Relaxed structures from a DFT study of interstitial C near the interface of SiO2 on the polar faces of 4H-SiC

They can include metastable forms and reference structures, such as a clean host or a free molecule. Learned potentials proposed many of the starting structures, and made any amorphous part.

A periodic cell (C92H8O63Si120, charge +1, net moment 1 μB), relaxed in r2SCAN:
283
Lattice="11.0972 0 0 -0.4268 11.089 0 -0.8096 0.6209 25.9901" pbc="T T T"
C 4.064 4.628 0.516
C 3.171 7.619 0.64
C 7.96 1.035 0.749
C 4.939 1.625 0.651
C 0.971 5.294 0.738
C 6.158 6.857 0.712
C 8.277 9.024 0.711
C 10.852 0.107 0.771
C 1.887 2.375 0.766
C 10.012 3.044 0.793
C 7.032 3.884 0.791
C 9.182 6.061 0.824
C 0.183 8.283 0.812
C 5.306 9.809 0.787
C 2.32 10.554 0.763
Si 3.628 2.889 1.238
Si 2.753 5.846 1.179
Si 5.739 5.125 1.306
Si 4.878 8.079 1.343
Si 7.033 10.316 1.279
Si 1.461 0.655 1.386
Si 6.596 2.169 1.361
Si 0.605 3.571 1.391
Si 8.736 4.312 1.4
Si -0.226 6.579 1.444
Si 7.853 7.317 1.362
Si 1.895 8.813 1.351
Si 9.983 9.495 1.386
Si 4.035 11.036 1.367
Si 9.633 1.359 1.504
C 2.746 5.838 3.137
C 6.59 2.146 3.249
C 3.617 2.892 3.171
C 5.724 5.107 3.208
C 7.872 7.315 3.246
C 4.874 8.068 3.228
C 1.901 8.801 3.242
C 7.029 10.307 3.202
C 4.031 11.03 3.25
C 1.465 0.663 3.269
C 9.598 1.383 3.341
C 0.615 3.603 3.273
C 8.732 4.351 3.275
C -0.226 6.567 3.3
C 9.996 9.517 3.27
Si 2.336 4.12 3.829
Si 4.443 6.337 3.833
Si 6.586 8.566 3.846
Si 6.165 0.424 3.87
Si 3.18 1.173 3.864
Si 0.206 1.89 3.929
Si 8.293 2.628 3.9
Si 5.304 3.382 3.852
Si 10.441 4.839 3.901
Si 7.433 5.59 3.865
Si 1.492 7.067 3.86
Si 9.577 7.8 3.898
Si 3.601 9.302 3.874
Si 0.614 10.022 3.889
Si 8.721 10.746 3.907
C 2.334 4.122 5.747
C 4.444 6.34 5.742
C 6.16 0.413 5.768
C 3.175 1.169 5.773
C 0.192 1.894 5.808
C 8.288 2.628 5.785
C 5.303 3.377 5.758
C 10.434 4.846 5.784
C 7.433 5.592 5.76
C 1.484 7.071 5.761
C 9.576 7.804 5.785
C 6.581 8.562 5.75
C 3.598 9.301 5.773
C 0.613 10.027 5.789
C 8.715 10.751 5.793
Si 1.472 0.665 6.414
Si 9.569 1.392 6.398
Si 6.575 2.135 6.388
Si 3.603 2.89 6.397
Si 0.631 3.626 6.392
Si 8.718 4.358 6.384
Si 5.72 5.108 6.372
Si 2.753 5.841 6.393
Si -0.226 6.576 6.383
Si 7.855 7.324 6.375
Si 4.875 8.064 6.382
Si 1.898 8.796 6.402
Si 10.001 9.529 6.41
Si 7.005 10.274 6.406
Si 4.027 11.023 6.402
C 1.466 0.67 8.312
C 9.564 1.391 8.277
C 6.567 2.127 8.277
C 3.599 2.885 8.304
C 0.631 3.628 8.278
C 8.717 4.358 8.268
C 5.713 5.111 8.262
C 2.746 5.842 8.298
C -0.226 6.582 8.266
C 7.849 7.332 8.256
C 4.872 8.064 8.284
C 1.894 8.798 8.3
C 9.998 9.536 8.301
C 7 10.279 8.305
C 4.02 11.02 8.307
Si 9.148 6.115 8.843
Si 7.859 0.917 8.927
Si 1.896 2.401 8.939
Si 10.024 3.108 8.864
Si 6.978 3.858 8.853
Si 4.019 4.609 8.932
Si 1.039 5.347 8.925
Si 6.15 6.832 8.904
Si 3.175 7.566 8.933
Si 0.184 8.301 8.918
Si 8.282 9.046 8.918
Si 5.294 9.784 8.938
Si 2.316 10.524 8.934
Si -0.678 11.266 8.923
Si 4.868 1.652 8.953
C 10.032 3.098 10.734
C 6.966 3.85 10.709
C 9.144 6.122 10.698
C 7.857 0.923 10.847
C 4.018 4.611 10.848
C 1.034 5.346 10.845
C 6.147 6.832 10.807
C 3.174 7.569 10.848
C 0.176 8.298 10.815
C 8.278 9.047 10.819
C 2.306 10.528 10.836
C -0.686 11.276 10.827
C 4.861 1.652 10.89
C 1.888 2.41 10.859
C 5.289 9.786 10.85
Si 8.711 4.358 11.122
Si 1.45 0.678 11.433
Si 5.751 5.095 11.408
Si -0.278 6.565 11.417
Si 7.862 7.302 11.408
Si 1.877 8.799 11.443
Si 9.993 9.542 11.418
Si 9.562 1.427 11.457
Si 6.586 2.166 11.467
Si 3.584 2.903 11.518
Si 0.584 3.627 11.465
Si 2.747 5.846 11.479
Si 4.883 8.061 11.486
Si 7.001 10.279 11.46
Si 4.003 11.001 11.501
C 8.714 4.343 12.85
C 1.447 0.682 13.325
C 5.79 5.082 13.293
C -0.307 6.538 13.325
C 7.877 7.276 13.311
C 1.856 8.799 13.326
C 9.993 9.56 13.296
C 6.596 2.176 13.407
C 2.761 5.861 13.396
C 4.897 8.057 13.439
C 6.998 10.28 13.355
C 3.994 10.985 13.434
C 9.548 1.455 13.467
C 3.561 2.922 13.494
C 0.54 3.636 13.453
Si 7.604 5.448 13.816
Si 0.18 1.888 13.935
Si 8.317 2.891 13.907
Si 10.16 4.812 13.876
Si 1.397 7.073 13.93
Si 9.571 7.815 13.878
Si 0.59 10.033 13.912
Si 6.15 0.428 13.988
Si 3.148 1.155 13.991
Si 5.329 3.414 13.987
Si 4.536 6.3 13.954
Si 6.64 8.528 13.996
Si 8.7 10.77 13.961
Si 2.235 4.2 14.076
Si 3.538 9.217 14.062
C 8.675 4.429 15.174
H 1.231 7.147 15.377
O 9.521 7.947 15.512
O 6.051 0.422 15.608
O 2.924 1.044 15.636
O 5.5 3.614 15.62
O 4.784 6.158 15.585
O 6.971 8.567 15.632
O 0.642 10.201 15.573
O 8.719 10.521 15.596
O 1.972 4.454 15.703
O 3.3 8.962 15.688
O 0.384 1.634 15.797
Si 8.469 9.007 16.166
Si 1.59 0.448 16.313
H 8.631 4.489 16.258
H -0.496 3.398 16.539
Si 5.184 4.905 16.547
C -0.242 2.394 16.85
Si 2.401 5.125 17.131
O 2.442 6.739 17.107
Si 3.087 8.229 17.137
Si 6.209 0.726 17.169
O 7.439 1.772 17.338
O 3.88 4.559 17.44
O 10.028 1.666 17.585
O 6.285 5.253 17.675
O 8.751 8.967 17.734
O 4.872 1.437 17.754
O 4.557 8.158 17.787
O 6.083 10.395 17.897
O 1.239 11.462 17.902
O 2.104 9.077 18.112
Si 8.631 2.175 18.333
O 1.502 4.587 18.363
O 8.795 3.773 18.513
O 8.96 6.483 18.716
Si 5.58 9.044 18.655
Si 8.393 7.986 18.968
Si 1.488 10.266 19.02
O 6.78 8.045 19.064
Si 4.547 2.189 19.161
O 2.986 2.581 19.283
Si 5.894 5.004 19.271
O 5.501 3.445 19.423
Si 8.73 5.079 19.501
O 8.388 1.36 19.693
Si 1.884 3.687 19.675
O 0.05 9.983 19.675
H 4.851 5.9 19.757
O 4.833 9.518 19.99
O 7.251 5.179 20.139
O 0.513 2.977 20.186
O 2.496 10.623 20.245
O 4.96 1.123 20.293
O 9.033 8.582 20.312
O 9.828 4.868 20.654
Si 4.063 10.729 20.707
O 2.444 4.616 20.902
Si -0.999 9.659 20.869
Si 8.716 1.141 21.274
Si -0.508 3.592 21.311
O 9.294 10.966 21.379
O 9.51 2.479 21.726
O 1.061 6.667 21.769
O 7.345 0.924 22.127
O -0.205 8.992 22.101
Si 1.666 5.223 22.201
O 4.549 10.64 22.243
O 0.426 4.185 22.509
Si 0.209 7.6 22.786
Si 5.65 11.527 23.059
O 9.969 6.77 23.211
O 2.542 5.49 23.528
O 5.238 1.577 23.806
O 8.828 4.45 24.107
O 1.154 7.88 24.071
O 4.132 3.696 24.238
O 9.745 2.019 24.318
O 5.089 5.989 24.323
O 3.939 8.178 24.282
O 6.674 8.255 24.289
O 2.374 10.099 24.335
O 8.736 10.352 24.348
O 6.211 10.681 24.297
O 0.008 11.257 24.334
O 2.648 1.569 24.366
Si 9.583 5.865 24.488
Si 3.694 5.168 24.627
Si 4.098 2.195 24.752
Si 5.324 7.512 24.835
Si 2.445 8.549 24.783
Si 7.332 9.668 24.848
Si 1.507 11.316 24.91
Si 9.639 11.621 24.898
Si 8.79 3.115 25.057
O 7.433 2.144 25.34
O -0.099 5.655 25.299
O 8.541 6.757 25.363
H 0.994 3.007 25.661
H 6.254 4.492 25.686
H -0.648 8.858 25.707
H 4.464 10.439 25.683

A periodic cell (C92H8O63Si120, net moment 2 μB), relaxed in r2SCAN:
283
Lattice="11.0972 0 0 -0.4268 11.089 0 -0.8096 0.6209 25.9901" pbc="T T T"
C 4.056 4.621 0.51
C 3.169 7.634 0.623
C 10.836 0.123 0.742
C 7.935 1.051 0.729
C 4.882 1.653 0.734
C 0.968 5.3 0.722
C 6.143 6.861 0.697
C 8.253 9.043 0.661
C 1.869 2.391 0.775
C 10.002 3.05 0.767
C 7.02 3.892 0.775
C 9.18 6.074 0.785
C 0.176 8.293 0.789
C 5.293 9.824 0.77
C 2.3 10.563 0.758
Si 2.75 5.855 1.159
Si 3.595 2.91 1.284
Si 5.729 5.13 1.297
Si 7.845 7.33 1.323
Si 4.871 8.091 1.329
Si 1.885 8.821 1.337
Si 9.969 9.507 1.349
Si 7.02 10.328 1.257
Si 1.442 0.667 1.376
Si 6.576 2.183 1.362
Si 0.588 3.583 1.384
Si 8.729 4.322 1.37
Si -0.232 6.589 1.419
Si 4.013 11.039 1.38
Si 9.616 1.369 1.482
C 2.744 5.846 3.117
C 6.585 2.157 3.242
C 3.602 2.908 3.19
C 8.729 4.362 3.246
C 5.72 5.114 3.193
C 7.871 7.324 3.211
C 4.872 8.076 3.211
C 1.897 8.808 3.225
C 9.99 9.526 3.237
C 7.025 10.316 3.179
C 1.457 0.671 3.255
C 9.592 1.393 3.318
C 0.606 3.614 3.26
C -0.228 6.575 3.274
C 4.023 11.033 3.25
Si 5.301 3.392 3.849
Si 2.326 4.135 3.828
Si 7.433 5.6 3.841
Si 4.441 6.345 3.818
Si 1.49 7.075 3.842
Si 6.587 8.574 3.824
Si 6.163 0.431 3.858
Si 3.172 1.18 3.861
Si 0.2 1.899 3.915
Si 8.292 2.639 3.883
Si 10.435 4.85 3.883
Si 9.576 7.809 3.871
Si 3.598 9.305 3.866
Si 0.609 10.028 3.869
Si 8.719 10.754 3.885
C 6.166 0.419 5.749
C 5.308 3.385 5.744
C 2.335 4.132 5.735
C 7.438 5.6 5.734
C 4.449 6.346 5.722
C 1.489 7.076 5.738
C 6.587 8.568 5.725
C 3.178 1.175 5.759
C 0.196 1.901 5.788
C 8.294 2.637 5.763
C 10.437 4.854 5.761
C 9.581 7.812 5.755
C 3.603 9.305 5.757
C 0.616 10.032 5.764
C 8.72 10.759 5.767
Si 1.475 0.671 6.399
Si 9.575 1.399 6.38
Si 6.583 2.141 6.373
Si 3.607 2.897 6.385
Si 0.633 3.633 6.378
Si 8.724 4.366 6.367
Si 5.727 5.115 6.356
Si 2.758 5.849 6.379
Si -0.221 6.583 6.364
Si 7.863 7.331 6.353
Si 4.882 8.069 6.365
Si 1.902 8.801 6.383
Si 10.006 9.535 6.39
Si 7.013 10.28 6.388
Si 4.033 11.028 6.387
C 8.73 4.363 8.243
C 5.727 5.116 8.238
C -0.213 6.587 8.239
C 7.864 7.337 8.228
C 1.477 0.675 8.287
C 9.576 1.396 8.251
C 6.581 2.131 8.254
C 3.612 2.891 8.281
C 0.643 3.634 8.255
C 2.759 5.847 8.275
C 4.888 8.068 8.259
C 1.906 8.802 8.273
C 10.011 9.54 8.274
C 7.015 10.284 8.278
C 4.034 11.026 8.281
Si 10.039 3.111 8.847
Si 6.993 3.863 8.834
Si 9.164 6.119 8.824
Si 7.874 0.922 8.91
Si 4.883 1.657 8.935
Si 1.909 2.406 8.922
Si 4.034 4.613 8.915
Si 1.052 5.352 8.908
Si 6.168 6.835 8.881
Si 3.189 7.571 8.911
Si 0.198 8.306 8.897
Si 8.298 9.05 8.898
Si 5.31 9.789 8.915
Si 2.331 10.528 8.911
Si -0.665 11.27 8.905
C 10.054 3.1 10.707
C 6.989 3.852 10.684
C 9.167 6.125 10.673
C 7.881 0.927 10.818
C 1.909 2.414 10.828
C 4.041 4.613 10.823
C 1.054 5.349 10.818
C 6.174 6.831 10.775
C 3.197 7.572 10.815
C 0.197 8.3 10.787
C 8.3 9.049 10.791
C 5.314 9.789 10.817
C 2.33 10.529 10.797
C -0.665 11.278 10.795
C 4.883 1.657 10.863
Si 8.736 4.359 11.102
Si 1.475 0.679 11.41
Si 6.61 2.167 11.448
Si 5.776 5.096 11.387
Si -0.253 6.568 11.402
Si 7.888 7.303 11.389
Si 4.912 8.06 11.449
Si 1.9 8.804 11.415
Si 10.017 9.547 11.397
Si 7.025 10.283 11.434
Si 9.59 1.431 11.45
Si 3.602 2.904 11.502
Si 0.606 3.628 11.457
Si 2.768 5.849 11.454
Si 4.026 11.005 11.472
C 8.745 4.344 12.825
C 1.481 0.68 13.264
C 5.822 5.081 13.267
C -0.277 6.542 13.308
C 7.91 7.275 13.287
C 1.888 8.802 13.29
C 10.022 9.562 13.266
C 7.03 10.283 13.32
C 9.589 1.459 13.422
C 6.626 2.178 13.381
C 0.569 3.633 13.407
C 2.791 5.864 13.362
C 4.938 8.05 13.378
C 4.028 10.986 13.393
C 3.585 2.92 13.47
Si 7.643 5.442 13.801
Si 8.364 2.884 13.884
Si 10.2 4.798 13.856
Si 4.564 6.301 13.917
Si 1.431 7.08 13.903
Si 9.602 7.822 13.86
Si 0.624 10.05 13.886
Si 8.737 10.788 13.927
Si 6.179 0.427 13.956
Si 3.162 1.143 13.977
Si 0.229 1.881 13.996
Si 5.354 3.412 13.957
Si 2.249 4.2 14.045
Si 6.672 8.532 13.958
Si 3.584 9.214 13.99
C 8.722 4.413 15.148
H 1.281 7.161 15.352
O 9.537 7.962 15.493
O 0.664 10.211 15.533
O 6.074 0.408 15.574
O 2.946 1.008 15.61
O 0.43 1.681 15.639
O 5.529 3.621 15.589
O 4.804 6.16 15.553
O 6.989 8.58 15.594
O 3.432 8.895 15.596
O 8.735 10.536 15.559
O 1.99 4.501 15.663
Si 8.485 9.032 16.132
Si 1.488 0.56 16.216
H 8.707 4.448 16.232
Si 5.193 4.902 16.516
Si 6.262 0.766 17.121
Si 2.412 5.145 17.097
O 2.499 6.763 17.11
Si 3.234 8.215 17.053
O 7.565 1.724 17.236
O 3.884 4.557 17.401
O 4.969 1.586 17.67
O 6.282 5.241 17.657
O 4.69 8.119 17.74
O 8.725 9.012 17.708
O 1.154 11.493 17.828
O 6.05 10.45 17.913
O 2.361 9.211 17.956
O 9.932 1.366 18.24
O 1.507 4.607 18.334
Si 8.561 2.183 18.414
O 8.836 3.789 18.408
O 8.878 6.489 18.52
H -0.395 1.664 18.737
Si 5.593 9.082 18.665
Si 1.562 10.272 18.843
Si 8.404 7.992 18.915
Si 4.53 2.247 19.083
O 2.935 2.538 19.167
O 6.815 8.146 19.155
Si 5.899 5.053 19.261
Si 8.746 5.107 19.353
O 0.233 9.594 19.419
O 5.358 3.554 19.487
Si 1.859 3.649 19.607
H 4.934 6.036 19.742
O 7.774 1.798 19.795
O 4.768 9.531 19.972
O 0.449 2.977 20.117
O 7.297 5.155 20.08
O 4.938 1.145 20.174
O 2.444 10.701 20.15
O 9.172 8.401 20.266
O 9.907 5.006 20.476
Si 4.001 10.784 20.626
Si -0.761 9.449 20.672
O 2.46 4.478 20.887
C 9.619 11.037 21.087
Si -0.575 3.692 21.201
Si 8.155 1.647 21.345
O 9.291 2.761 21.65
O 8.436 11.277 21.627
O 1.181 6.571 21.759
O -0.003 8.875 21.978
Si 1.693 5.099 22.177
O 4.423 10.775 22.188
O 6.855 1.578 22.292
O 0.372 4.159 22.439
Si 0.319 7.517 22.746
Si 5.473 11.613 23.102
O 10.047 6.738 23.176
O 2.532 5.292 23.538
O 1.23 7.827 24.049
O 6.341 10.637 24.01
O 8.824 4.463 24.096
O 5.052 1.263 24.217
O 9.69 2.003 24.259
O 4.279 3.65 24.286
O 5.042 6.007 24.294
O 6.68 8.22 24.292
O 3.964 8.252 24.267
O 2.343 10.136 24.323
O -0.01 11.268 24.307
O 2.521 1.675 24.432
O 8.794 10.291 24.36
Si 9.614 5.864 24.462
Si 3.713 5.107 24.63
Si 5.31 7.519 24.824
Si 2.461 8.585 24.769
Si 7.345 9.656 24.776
Si 3.988 2.207 24.89
Si 1.471 11.346 24.908
Si 9.621 11.62 24.864
Si 8.773 3.116 25.03
O 7.407 2.157 25.321
O -0.081 5.634 25.286
O 8.59 6.785 25.328
H 0.995 3.034 25.671
H 6.237 4.487 25.671
H -0.647 8.865 25.684
H 4.444 10.469 25.667

A periodic cell (C92H8O63Si120, charge -1, net moment 1 μB), relaxed in r2SCAN:
283
Lattice="11.0972 0 0 -0.4268 11.089 0 -0.8096 0.6209 25.9901" pbc="T T T"
C 4.057 4.639 0.506
C 4.929 1.637 0.64
C 3.164 7.629 0.626
C 7.954 1.047 0.733
C 0.965 5.305 0.724
C 6.152 6.869 0.699
C 8.273 9.03 0.705
C 10.845 0.115 0.758
C 1.88 2.386 0.753
C 10.007 3.055 0.78
C 7.026 3.894 0.776
C 9.176 6.071 0.809
C 0.177 8.293 0.799
C 5.297 9.819 0.777
C 2.312 10.565 0.752
Si 3.621 2.901 1.23
Si 2.747 5.857 1.168
Si 6.589 2.179 1.347
Si 5.732 5.135 1.295
Si 4.87 8.09 1.331
Si 1.889 8.823 1.339
Si 7.027 10.325 1.265
Si 1.453 0.665 1.375
Si 0.599 3.583 1.379
Si 8.731 4.321 1.387
Si -0.232 6.589 1.431
Si 7.847 7.325 1.352
Si 9.978 9.504 1.376
Si 4.028 11.047 1.357
Si 9.627 1.369 1.49
C 2.74 5.847 3.122
C 6.584 2.155 3.232
C 3.61 2.902 3.158
C 5.718 5.116 3.193
C 7.865 7.323 3.232
C 4.868 8.076 3.213
C 1.895 8.81 3.227
C 7.023 10.316 3.186
C 4.025 11.04 3.236
C 1.459 0.672 3.254
C 9.592 1.391 3.324
C 0.609 3.612 3.257
C 8.725 4.36 3.258
C -0.232 6.576 3.284
C 9.991 9.525 3.256
Si 5.299 3.391 3.842
Si 2.331 4.129 3.82
Si 4.438 6.345 3.824
Si 6.58 8.575 3.836
Si 6.16 0.433 3.86
Si 3.174 1.182 3.855
Si 0.2 1.899 3.918
Si 8.287 2.636 3.888
Si 10.435 4.848 3.89
Si 7.427 5.598 3.855
Si 1.486 7.076 3.85
Si 9.571 7.808 3.887
Si 3.596 9.311 3.865
Si 0.609 10.03 3.879
Si 8.715 10.754 3.896
C 5.299 3.385 5.741
C 2.33 4.13 5.731
C 7.427 5.6 5.743
C 4.44 6.348 5.726
C 1.48 7.077 5.744
C 6.575 8.57 5.734
C 6.155 0.421 5.75
C 3.171 1.177 5.756
C 0.187 1.901 5.79
C 8.282 2.636 5.766
C 10.429 4.854 5.766
C 9.57 7.811 5.766
C 3.594 9.308 5.757
C 0.608 10.033 5.771
C 8.709 10.758 5.775
Si 1.468 0.673 6.406
Si 9.564 1.4 6.387
Si 6.57 2.142 6.381
Si 3.599 2.897 6.39
Si 0.626 3.633 6.383
Si 8.713 4.365 6.374
Si 5.714 5.115 6.366
Si 2.749 5.849 6.386
Si -0.231 6.583 6.374
Si 7.849 7.332 6.366
Si 4.869 8.072 6.377
Si 1.893 8.802 6.394
Si 9.996 9.536 6.401
Si 7 10.282 6.399
Si 4.023 11.031 6.395
C 8.712 4.364 8.245
C 5.707 5.117 8.246
C -0.231 6.59 8.245
C 7.843 7.338 8.238
C 1.463 0.675 8.29
C 9.559 1.398 8.253
C 6.562 2.132 8.26
C 3.597 2.891 8.285
C 0.628 3.635 8.256
C 2.744 5.849 8.28
C 4.867 8.07 8.269
C 1.89 8.802 8.279
C 9.993 9.541 8.28
C 6.995 10.285 8.287
C 4.017 11.027 8.287
Si 6.973 3.864 8.845
Si 9.144 6.121 8.832
Si 7.855 0.924 8.922
Si 1.893 2.407 8.931
Si 10.02 3.114 8.853
Si 4.014 4.612 8.931
Si 1.036 5.357 8.913
Si 6.144 6.837 8.899
Si 3.169 7.573 8.931
Si 0.181 8.309 8.91
Si 8.277 9.052 8.91
Si 5.287 9.79 8.935
Si 2.315 10.527 8.926
Si -0.683 11.273 8.912
Si 4.863 1.656 8.953
C 10.029 3.105 10.706
C 6.961 3.853 10.691
C 9.141 6.127 10.677
C 7.856 0.928 10.824
C 1.886 2.416 10.828
C 4.013 4.611 10.836
C 1.033 5.359 10.81
C 6.141 6.835 10.793
C 3.168 7.576 10.836
C 0.173 8.306 10.796
C 8.272 9.051 10.798
C 5.282 9.79 10.836
C 2.308 10.527 10.806
C -0.691 11.281 10.792
C 4.856 1.653 10.88
Si 8.709 4.361 11.11
Si 1.451 0.676 11.417
Si 0.585 3.641 11.448
Si 5.747 5.095 11.406
Si -0.277 6.571 11.406
Si 7.859 7.305 11.399
Si 9.991 9.554 11.408
Si 6.994 10.285 11.449
Si 9.566 1.433 11.46
Si 6.584 2.166 11.465
Si 3.573 2.897 11.531
Si 2.742 5.851 11.474
Si 4.876 8.067 11.487
Si 1.871 8.811 11.452
Si 3.991 11.004 11.515
C 8.711 4.345 12.83
C 1.447 0.677 13.245
C 5.79 5.078 13.282
C -0.309 6.545 13.302
C 7.875 7.275 13.289
C 1.843 8.812 13.33
C 9.987 9.568 13.266
C 6.99 10.284 13.327
C 9.567 1.464 13.421
C 6.598 2.176 13.39
C 0.545 3.661 13.361
C 2.759 5.864 13.379
C 4.89 8.057 13.43
C 3.982 10.986 13.439
C 3.55 2.91 13.494
Si 10.176 4.799 13.847
Si 7.614 5.441 13.812
Si 9.572 7.828 13.85
Si 8.342 2.88 13.893
Si 4.532 6.296 13.947
Si 1.394 7.082 13.921
Si 0.576 10.082 13.939
Si 8.702 10.79 13.926
Si 6.138 0.428 13.981
Si 0.232 1.911 13.959
Si 5.32 3.403 13.975
Si 6.637 8.531 13.977
Si 3.087 1.129 14.063
Si 2.218 4.19 14.055
Si 3.523 9.223 14.078
C 8.707 4.41 15.153
H 1.226 7.134 15.369
O 0.556 1.882 15.535
O 9.515 7.949 15.479
O 8.66 10.518 15.545
O 6.061 0.429 15.597
O 2.819 0.954 15.646
O 5.527 3.607 15.604
O 4.792 6.14 15.575
O 6.966 8.549 15.609
O 0.542 10.258 15.563
O 1.977 4.479 15.672
O 3.301 8.915 15.693
Si 8.468 9.016 16.13
H 8.699 4.439 16.239
Si 1.268 0.591 16.413
Si 5.192 4.886 16.537
Si 2.41 5.094 17.11
O 2.468 6.703 17.101
Si 6.274 0.728 17.157
Si 3.08 8.209 17.156
O -0.265 0.553 17.326
O 7.559 1.689 17.302
O 3.889 4.519 17.419
H -0.041 2.568 17.748
O 6.285 5.243 17.67
O 8.756 8.956 17.694
O 4.978 1.493 17.77
C 10.393 1.706 17.822
O 4.559 8.15 17.808
O 6.089 10.372 17.868
O 1.631 11.455 17.893
O 2.09 8.968 18.182
Si 8.723 2.112 18.358
O 1.532 4.553 18.364
O 8.756 3.75 18.538
Si 5.613 9.029 18.642
O 8.998 6.469 18.693
Si 8.43 7.975 18.926
O 6.816 8.023 19.04
Si 1.585 10.287 18.992
Si 4.61 2.194 19.18
Si 5.92 5.017 19.273
O 3.056 2.605 19.351
O 5.532 3.468 19.488
Si 8.743 5.063 19.476
Si 1.937 3.698 19.695
H 4.868 5.917 19.741
O 0.13 10.06 19.679
O 8.177 1.421 19.755
O 4.944 9.511 20.021
O 7.273 5.237 20.139
O 9.1 8.594 20.249
O 4.999 1.11 20.309
O 0.591 2.987 20.256
O 2.569 10.539 20.289
O 9.846 4.87 20.641
Si 4.123 10.705 20.709
Si -0.967 9.71 20.799
O 2.462 4.673 20.915
Si 8.689 1.166 21.256
Si -0.49 3.602 21.305
O 9.27 10.984 21.316
O 9.539 2.477 21.721
O 1.055 6.711 21.766
O -0.228 9.041 22.086
O 7.385 0.95 22.224
Si 1.655 5.263 22.194
O 4.594 10.63 22.261
O 0.415 4.234 22.523
Si 0.189 7.652 22.758
Si 5.661 11.539 23.078
O 9.958 6.808 23.202
O 2.527 5.536 23.533
O 5.224 1.583 23.817
O 8.824 4.469 24.099
O 1.127 7.924 24.061
O 4.106 3.71 24.225
O 9.754 2.037 24.318
O 5.085 5.997 24.317
O 3.926 8.182 24.271
O 6.664 8.27 24.277
O 2.385 10.12 24.334
O 8.725 10.365 24.34
O 6.191 10.7 24.346
O 0.001 11.256 24.328
O 2.627 1.588 24.362
Si 9.583 5.887 24.466
Si 3.68 5.186 24.614
Si 4.081 2.21 24.742
Si 5.316 7.524 24.821
Si 2.432 8.564 24.766
Si 7.323 9.68 24.845
Si 1.5 11.327 24.899
Si 9.632 11.631 24.883
Si 8.79 3.13 25.043
O 7.432 2.159 25.325
O -0.104 5.67 25.285
O 8.538 6.772 25.349
H 0.988 3.019 25.648
H 6.247 4.503 25.672
H -0.654 8.868 25.694
H 4.454 10.45 25.675
